Relaxed structures from a DFT study of interstitial H near the interface of SiO2 on the polar faces of 4H-SiC

They can include metastable forms and reference structures, such as a clean host or a free molecule. Learned potentials proposed many of the starting structures, and made any amorphous part.

A periodic cell (C182H17O126Si240, charge -1), relaxed in HSE06:
565
Lattice="10.6704 11.089 0 -11.524 11.089 0 -0.8096 0.6209 25.9901" pbc="T T T"
C 4.05 4.623 0.536
C 8.356 8.996 0.537
C 3.652 15.711 0.517
C 3.175 7.627 0.64
C -2.223 17.075 0.57
C 0.973 5.32 0.745
C 6.146 6.83 0.726
C -4.935 6.865 0.717
C -7.913 7.622 0.666
C -2.819 9.041 0.716
C 7.581 12.148 0.69
C -6.58 12.726 0.671
C 4.53 12.722 0.664
C 1.901 2.394 0.802
C -1.075 3.104 0.85
C -4.046 3.899 0.794
C -1.907 6.104 0.84
C 0.194 8.3 0.824
C -5.785 9.818 0.807
C 5.336 9.805 0.751
C -8.767 10.565 0.794
C 2.333 10.563 0.766
C -0.664 11.212 0.781
C 10.469 11.258 0.827
C -3.556 12.133 0.776
C 1.48 13.467 0.781
C -4.474 14.982 0.8
C 0.573 16.376 0.788
C -0.213 19.384 0.808
C -1.486 14.116 0.85
Si 7.11 10.286 1.147
Si -3.588 18.372 1.147
Si 2.757 5.858 1.189
Si 3.222 13.978 1.248
Si 2.345 16.933 1.189
Si 4.901 8.08 1.329
Si -4.058 10.33 1.296
Si 6.204 13.258 1.343
Si -7.89 13.988 1.266
Si -5.786 16.209 1.314
Si 5.322 16.216 1.305
Si -1.532 20.604 1.323
Si 0.621 3.599 1.417
Si -2.352 4.349 1.419
Si -3.243 7.337 1.371
Si -6.212 8.086 1.354
Si 1.91 8.824 1.355
Si -1.106 9.508 1.383
Si -7.054 11.046 1.383
Si 4.067 11.031 1.352
Si -10.042 11.767 1.428
Si 1.048 11.75 1.393
Si -4.918 13.271 1.377
Si 0.203 14.656 1.426
Si -2.745 15.425 1.363
Si -0.642 17.667 1.412
Si 1.482 19.911 1.368
Si -1.444 1.391 1.512
Si -0.217 6.601 1.465
Si -1.879 12.445 1.534
C 2.761 5.846 3.14
C 7.069 10.303 3.123
C 2.338 16.926 3.139
C -3.609 18.39 3.125
C -6.209 8.073 3.236
C 4.892 8.073 3.212
C 1.92 8.808 3.242
C -4.055 10.313 3.212
C 4.056 11.03 3.233
C 6.19 13.238 3.232
C -7.89 13.987 3.19
C 3.21 13.983 3.173
C -2.77 15.451 3.246
C -5.788 16.194 3.209
C 5.312 16.201 3.207
C 1.49 19.895 3.249
C -1.509 20.615 3.232
C 0.634 3.62 3.291
C -2.354 4.375 3.287
C -0.21 6.58 3.314
C -3.218 7.329 3.252
C -1.088 9.525 3.269
C -7.05 11.038 3.263
C -10.033 11.764 3.298
C 1.056 11.755 3.272
C 9.186 12.49 3.346
C -4.921 13.243 3.259
C 0.21 14.689 3.294
C -0.647 17.662 3.271
C -1.91 12.471 3.362
Si 2.355 4.13 3.839
Si 4.464 6.344 3.821
Si 6.632 8.56 3.764
Si 5.777 11.502 3.826
Si 4.901 14.47 3.841
Si 1.93 15.21 3.833
Si -4.065 16.696 3.817
Si 4.03 17.429 3.833
Si 1.073 18.158 3.843
Si -1.94 18.897 3.848
Si 0.222 1.901 3.933
Si -0.642 4.852 3.908
Si -3.654 5.603 3.868
Si 1.511 7.077 3.862
Si -1.508 7.81 3.899
Si -4.5 8.576 3.852
Si -7.482 9.308 3.877
Si 3.628 9.306 3.861
Si 0.631 10.026 3.886
Si -2.363 10.749 3.915
Si 8.74 10.748 3.87
Si -5.343 11.521 3.876
Si -8.324 12.27 3.881
Si 2.778 12.262 3.854
Si -0.203 12.979 3.937
Si -3.213 13.73 3.888
Si 7.884 13.728 3.895
Si -6.203 14.479 3.86
Si -1.069 15.936 3.886
Si 0.195 21.116 3.878
C 2.355 4.128 5.748
C 4.463 6.345 5.726
C -4.502 8.568 5.749
C 6.61 8.561 5.692
C 5.76 11.5 5.732
C 4.898 14.467 5.743
C 1.929 15.212 5.741
C -4.07 16.69 5.724
C 4.034 17.432 5.736
C 1.072 18.16 5.742
C -1.933 18.898 5.745
C 0.21 1.901 5.806
C -0.646 4.853 5.784
C -3.65 5.6 5.757
C 1.504 7.075 5.756
C -1.506 7.81 5.78
C -7.483 9.305 5.77
C 3.62 9.304 5.756
C 0.63 10.029 5.78
C -2.367 10.753 5.792
C 8.734 10.755 5.761
C -5.345 11.507 5.767
C -8.328 12.263 5.779
C 2.77 12.259 5.758
C -0.215 12.983 5.807
C -3.218 13.726 5.771
C 7.879 13.725 5.775
C -6.202 14.471 5.757
C -1.072 15.939 5.766
C 0.2 21.118 5.775
Si 4.905 8.068 6.349
Si -3.649 18.419 6.339
Si 0.65 3.63 6.387
Si -2.363 4.363 6.376
Si 2.775 5.846 6.385
Si -0.207 6.581 6.375
Si -3.227 7.33 6.369
Si -6.207 8.067 6.376
Si 1.921 8.799 6.388
Si -1.078 9.532 6.404
Si -4.075 10.278 6.405
Si 7.029 10.27 6.369
Si -7.051 11.026 6.4
Si 4.054 11.024 6.377
Si -10.035 11.756 6.405
Si 1.068 11.755 6.404
Si -1.938 12.486 6.386
Si 9.159 12.482 6.378
Si -4.929 13.229 6.38
Si 6.169 13.22 6.367
Si -7.9 13.983 6.397
Si 3.198 13.979 6.384
Si 0.222 14.719 6.378
Si -2.789 15.457 6.362
Si -5.781 16.205 6.351
Si 5.309 16.199 6.362
Si 2.342 16.933 6.381
Si -0.64 17.671 6.356
Si 1.484 19.886 6.385
Si -1.509 20.619 6.383
C -5.366 5.112 8.244
C -3.23 7.334 8.243
C -2.789 15.45 8.243
C -5.79 16.204 8.238
C -0.635 17.674 8.236
C -3.656 18.424 8.222
C 0.652 3.629 8.264
C -2.361 4.358 8.254
C 2.768 5.843 8.283
C -0.205 6.584 8.251
C -6.206 8.065 8.271
C 4.898 8.066 8.252
C -9.185 8.797 8.278
C 1.916 8.799 8.279
C -1.079 9.536 8.287
C -4.078 10.281 8.295
C 7.021 10.278 8.27
C -7.056 11.021 8.295
C 4.044 11.022 8.278
C -10.039 11.759 8.295
C 1.061 11.76 8.292
C -1.943 12.481 8.258
C 9.155 12.479 8.253
C -4.937 13.216 8.263
C 6.16 13.213 8.253
C -7.904 13.976 8.294
C 3.194 13.974 8.283
C 0.223 14.719 8.256
C 2.337 16.932 8.278
C -1.509 20.624 8.272
Si -1.052 3.104 8.847
Si -1.928 6.116 8.826
Si -1.48 14.197 8.842
Si -4.527 14.949 8.831
Si 6.569 14.944 8.831
Si -2.358 17.207 8.813
Si 1.06 5.347 8.912
Si -4.929 6.831 8.889
Si -7.905 7.566 8.915
Si 3.2 7.568 8.909
Si 0.206 8.302 8.901
Si -2.795 9.047 8.906
Si -5.784 9.784 8.927
Si 5.317 9.784 8.91
Si -8.761 10.522 8.916
Si 2.342 10.524 8.91
Si -11.757 11.265 8.902
Si -0.658 11.268 8.905
Si -3.645 12.008 8.917
Si 7.452 12.003 8.905
Si -6.635 12.742 8.944
Si 4.462 12.74 8.933
Si -9.608 13.49 8.927
Si 1.489 13.492 8.919
Si -7.482 15.699 8.917
Si 3.611 15.697 8.913
Si 0.629 16.438 8.903
Si -5.352 17.922 8.877
Si -0.226 19.391 8.893
Si -3.223 20.135 8.89
C -1.042 3.091 10.707
C -1.932 6.12 10.672
C -1.47 14.183 10.703
C -4.54 14.937 10.682
C 6.558 14.935 10.681
C -2.36 17.211 10.663
C 1.055 5.341 10.82
C -4.93 6.83 10.784
C -7.903 7.567 10.819
C 3.198 7.567 10.816
C 0.197 8.295 10.79
C -2.8 9.045 10.799
C -5.787 9.784 10.83
C 5.312 9.783 10.817
C -8.768 10.524 10.804
C 2.332 10.524 10.798
C -11.764 11.273 10.795
C -0.666 11.275 10.795
C -3.645 12.012 10.826
C 7.453 12.009 10.818
C -9.614 13.497 10.832
C 1.483 13.5 10.823
C -7.483 15.697 10.824
C 3.613 15.698 10.819
C 0.626 16.433 10.812
C -5.355 17.919 10.777
C -0.232 19.384 10.784
C -3.228 20.134 10.788
C -6.642 12.739 10.872
C 4.455 12.738 10.863
Si -2.363 4.352 11.087
Si -2.791 15.445 11.084
Si -1.51 1.423 11.449
Si -5.325 5.092 11.383
Si -0.255 6.561 11.395
Si -3.214 7.298 11.386
Si -9.2 8.798 11.414
Si 1.901 8.799 11.412
Si -1.082 9.543 11.391
Si -4.077 10.281 11.441
Si 7.021 10.279 11.434
Si -10.052 11.763 11.407
Si 1.048 11.765 11.398
Si -1.936 12.515 11.448
Si 6.18 13.251 11.444
Si 0.178 14.712 11.446
Si -5.75 16.183 11.385
Si 2.337 16.932 11.447
Si -0.685 17.651 11.388
Si -3.641 18.389 11.379
Si -1.511 20.63 11.388
Si 0.604 3.62 11.456
Si 2.767 5.843 11.451
Si -6.196 8.06 11.463
Si 4.904 8.06 11.457
Si -7.076 10.998 11.483
Si 4.025 10.997 11.474
Si -4.917 13.255 11.45
Si -7.922 13.989 11.503
Si 3.175 13.99 11.494
C -2.36 4.336 12.81
C -2.787 15.427 12.808
C -5.282 5.081 13.262
C -0.287 6.53 13.294
C -3.198 7.267 13.28
C -9.222 8.794 13.288
C 1.877 8.795 13.285
C -1.083 9.557 13.258
C -4.081 10.281 13.33
C 7.016 10.279 13.324
C -10.052 11.764 13.264
C 1.047 11.767 13.254
C -5.708 16.17 13.266
C -0.715 17.619 13.289
C -3.625 18.356 13.274
C -1.512 20.643 13.257
C -1.519 1.448 13.426
C 0.56 3.622 13.408
C 2.782 5.857 13.356
C -6.181 8.054 13.405
C 4.918 8.053 13.4
C -7.083 10.979 13.407
C 4.017 10.978 13.397
C -1.944 12.54 13.422
C -4.905 13.267 13.383
C 6.192 13.266 13.376
C 0.134 14.715 13.396
C 2.354 16.946 13.351
C -7.946 14.008 13.469
C 3.153 14.011 13.456
Si -0.907 4.79 13.84
Si -3.461 5.434 13.786
Si -1.503 7.813 13.841
Si -1.332 15.881 13.834
Si -3.887 16.525 13.784
Si -1.932 18.901 13.839
Si -2.744 2.879 13.868
Si -6.547 6.296 13.914
Si 4.552 6.297 13.919
Si 1.419 7.072 13.889
Si -10.485 10.042 13.878
Si 0.615 10.046 13.871
Si -2.37 10.774 13.925
Si 8.725 10.769 13.927
Si -3.17 13.97 13.867
Si 0.991 18.159 13.886
Si 0.219 1.868 13.992
Si 2.239 4.196 14.043
Si -4.436 8.525 13.957
Si 6.662 8.524 13.954
Si -7.547 9.213 14.034
Si 3.553 9.212 14.028
Si -5.361 11.52 13.968
Si 5.738 11.519 13.964
Si -8.372 12.232 13.972
Si 2.731 12.235 13.952
Si -0.207 12.964 13.977
Si -6.179 14.504 13.961
Si 4.919 14.503 13.953
Si 1.813 15.285 14.034
C -2.381 4.404 15.127
C -2.803 15.495 15.124
H 1.26 7.147 15.336
H 0.829 18.229 15.333
O -6.319 6.158 15.543
O 4.782 6.159 15.549
O -1.56 7.943 15.47
O -10.443 10.202 15.522
O 0.66 10.217 15.514
O -1.991 19.025 15.47
O -4.109 8.559 15.586
O 6.986 8.555 15.584
O 3.318 8.927 15.643
O -2.364 10.509 15.556
O 8.731 10.5 15.557
O -5.482 11.541 15.584
O 5.621 11.544 15.579
O -8.594 12.103 15.601
O 2.513 12.116 15.579
O -0.013 12.752 15.636
O -6.019 14.721 15.591
O 5.081 14.721 15.582
O 1.541 15.577 15.648
O 0.412 1.646 15.651
O 1.968 4.487 15.657
O -7.784 8.94 15.65
Si -2.614 9 16.121
Si -3.043 20.08 16.126
H -2.399 4.442 16.212
Si -10.02 11.615 16.228
Si 1.085 11.638 16.199
H -2.819 15.537 16.21
Si -6.361 16 16.52
Si 4.735 15.999 16.511
H -0.745 1.773 17.072
Si 2.372 5.129 17.099
O 2.42 6.744 17.091
Si -8.043 8.249 17.112
Si 3.051 8.242 17.106
Si -5.338 11.852 17.149
Si 5.739 11.864 17.146
H -1.162 12.874 17.076
Si 1.948 16.225 17.086
O 2.01 17.837 17.076
O -4.116 12.889 17.321
O 6.983 12.866 17.344
O 3.424 15.646 17.386
O -7.672 15.65 17.395
O -4.862 5.287 17.65
O -2.357 8.936 17.689
O 4.404 12.615 17.699
O -5.287 16.363 17.665
O -2.79 20.015 17.694
O -6.59 8.206 17.804
O 4.498 8.19 17.807
O -9.926 11.458 17.829
O 1.189 11.506 17.798
O -6.675 12.554 17.752
O -1.115 1.554 17.935
O -5.056 10.421 17.865
O 5.983 10.432 17.873
O -1.548 12.648 17.93
O 2.038 9.102 18.031
O -9.053 9.08 18.062
O 1.479 4.585 18.333
O 1.046 15.705 18.323
Si 8.148 13.242 18.399
Si -2.955 13.252 18.385
O -2.427 3.778 18.51
O -2.846 14.869 18.548
Si -5.542 9.085 18.646
O -2.183 6.465 18.699
Si 5.528 9.087 18.656
O -2.622 17.566 18.754
Si -2.731 7.974 18.928
Si 1.429 10.322 18.905
O -4.34 8.082 19.035
Si -9.666 10.287 18.957
Si -3.165 19.085 18.959
O 6.746 8.105 19.051
Si 4.068 13.342 19.116
Si -5.263 5.055 19.244
Si -7.023 13.305 19.151
O -8.586 13.689 19.284
O 2.516 13.751 19.306
Si -5.696 16.126 19.257
O -6.098 14.576 19.422
O 5.007 14.597 19.415
Si -2.447 5.067 19.488
Si -2.877 16.16 19.53
O 0.016 10.013 19.61
Si 1.831 3.704 19.666
H -6.313 5.958 19.706
Si 1.388 14.842 19.668
H -6.746 17.03 19.716
O -0.37 21.043 19.715
O -3.393 12.519 19.759
O 7.737 12.554 19.796
O -6.24 9.57 20.004
O 4.801 9.56 20.003
O -3.923 5.247 20.128
O 2.447 10.676 20.123
O 0.469 3.008 20.2
O -8.608 10.643 20.152
O 4.49 12.252 20.211
O 0.031 14.111 20.165
O -4.362 16.315 20.154
O -2.063 8.559 20.261
O -6.609 12.255 20.296
O -2.509 19.678 20.289
Si 3.99 10.791 20.643
O -1.372 4.837 20.66
Si -7.072 10.765 20.68
O -1.808 15.921 20.712
Si -1.03 9.674 20.794
O 2.385 4.644 20.892
O 1.868 15.809 20.907
Si -1.461 20.748 20.894
Si -0.576 3.584 21.316
O -1.895 10.946 21.285
O 9.285 11.016 21.281
Si -2.902 12.213 21.26
Si 8.215 12.228 21.305
Si -0.999 14.645 21.312
O -2.044 13.504 21.728
O -1.616 2.455 21.789
O 1.028 6.696 21.766
O -0.229 9.032 22.044
O 0.329 17.663 21.98
O -0.685 20.045 22.131
Si 1.604 5.237 22.192
O -6.627 10.682 22.236
O 4.375 10.76 22.199
O -4.221 11.986 22.183
O 6.855 11.981 22.164
Si 1.1 16.276 22.273
O 0.355 4.222 22.495
O -0.065 15.157 22.545
Si 0.189 7.657 22.76
H -3.53 19.315 22.863
Si -0.411 18.704 22.974
Si 5.588 11.444 23.055
Si -5.508 11.52 23.073
O -3.237 20.186 23.126
O -1.146 6.848 23.227
O 2.456 5.479 23.542
O 2.066 16.515 23.55
O -1.774 18.046 23.629
O -6.301 12.673 23.848
O 4.862 12.577 23.944
O 1.123 7.932 24.052
O 6.064 10.374 24.13
O -2.328 4.576 24.167
O -7.494 14.761 24.231
O 3.754 14.771 24.238
O 0.676 18.974 24.152
O -6.042 6.006 24.315
O -7.186 8.187 24.298
O 3.897 8.151 24.278
O -4.439 8.267 24.303
O 2.344 10.115 24.342
O -4.953 10.658 24.306
O -0.011 11.335 24.349
O -1.804 13.201 24.349
O -2.893 15.701 24.347
O -6.528 17.026 24.337
O -8.767 10.093 24.361
O -2.406 10.439 24.361
O 8.464 10.99 24.444
O -11.128 11.279 24.393
O -8.894 12.637 24.398
O 2.235 12.675 24.383
O -4.85 19.096 24.438
O -1.105 2.313 24.462
Si -1.518 5.957 24.512
Si 7.473 9.605 24.481
Si 3.609 5.142 24.635
Si 3.26 16.233 24.619
Si -5.795 7.524 24.838
Si -8.68 8.55 24.811
Si 2.424 8.564 24.779
Si -7.457 13.279 24.776
Si 3.695 13.274 24.775
Si 5.257 7.452 24.86
Si -3.789 9.694 24.852
Si -9.624 11.311 24.942
Si 1.497 11.342 24.914
Si -1.482 11.697 24.905
Si -2.171 17.1 24.902
Si 9.659 11.854 24.959
Si -2.257 3.241 25.107
Si -2.767 14.26 25.128
O -0.115 5.705 25.325
O 7.091 13.318 25.334
O -2.52 6.87 25.405
O -4.085 13.235 25.396
O -0.618 16.759 25.403
H 4.474 10.408 25.648
H 1.003 3.015 25.699
H -4.815 4.518 25.69
H -0.636 8.868 25.72
H -6.627 10.448 25.705
H 0.575 14.107 25.678
H -5.282 15.594 25.695
H -1.029 19.97 25.702
